Relaxed point defects in PdNiAs4 (P21/c)

Each is one defect in a periodic cell, named by the atoms that it adds and removes. Nearby atoms may have rearranged, and its site needn't be the most stable one. Unless it was free, the lattice is the bulk crystal's, which may come from another functional.

One interstitial H atom (As24HNi6Pd6), relaxed in r2SCAN+rVV10 with the lattice free:
37
Lattice="-0.0377 5.8851 5.8707 5.8672 5.8876 -0.0301 -5.8817 5.9422 -5.9006" pbc="T T T"
Ni -2.932 8.855 -5.891
Pd 0.012 11.811 -5.888
As -3.598 8.1 -3.678
As 0.767 11.127 -3.616
Pd -0.024 14.743 -2.956
Ni -2.925 5.909 -2.922
Pd 0.011 8.841 -2.942
Ni -2.9 11.663 -2.894
As -0.743 12.436 -2.264
As -2.285 3.714 -2.192
As -0.752 6.576 -2.232
As -2.277 9.516 -2.184
As -3.589 6.649 -0.718
As 2.322 6.636 -0.696
As 0.744 9.523 -0.679
As -3.599 12.521 -0.741
As 0.735 15.407 -0.674
As 0.767 3.616 -0.623
Pd 0.027 5.907 0.039
Ni -2.949 8.847 0.015
Ni 2.946 8.906 -0.035
Pd -0.01 11.797 0.003
As -0.749 2.276 0.685
As 3.611 5.102 0.749
As -0.769 8.193 0.673
As -2.306 11.068 0.742
As 3.6 11.105 0.728
As -0.785 14.076 0.653
H 2.887 7.02 2.146
As 2.206 8.486 2.121
As 2.266 13.995 2.193
As 0.76 5.191 2.322
As 0.73 11.177 2.288
Pd -0.049 8.871 2.966
Ni 2.934 11.807 2.958
As -0.743 6.561 3.638
As 3.617 9.612 3.723
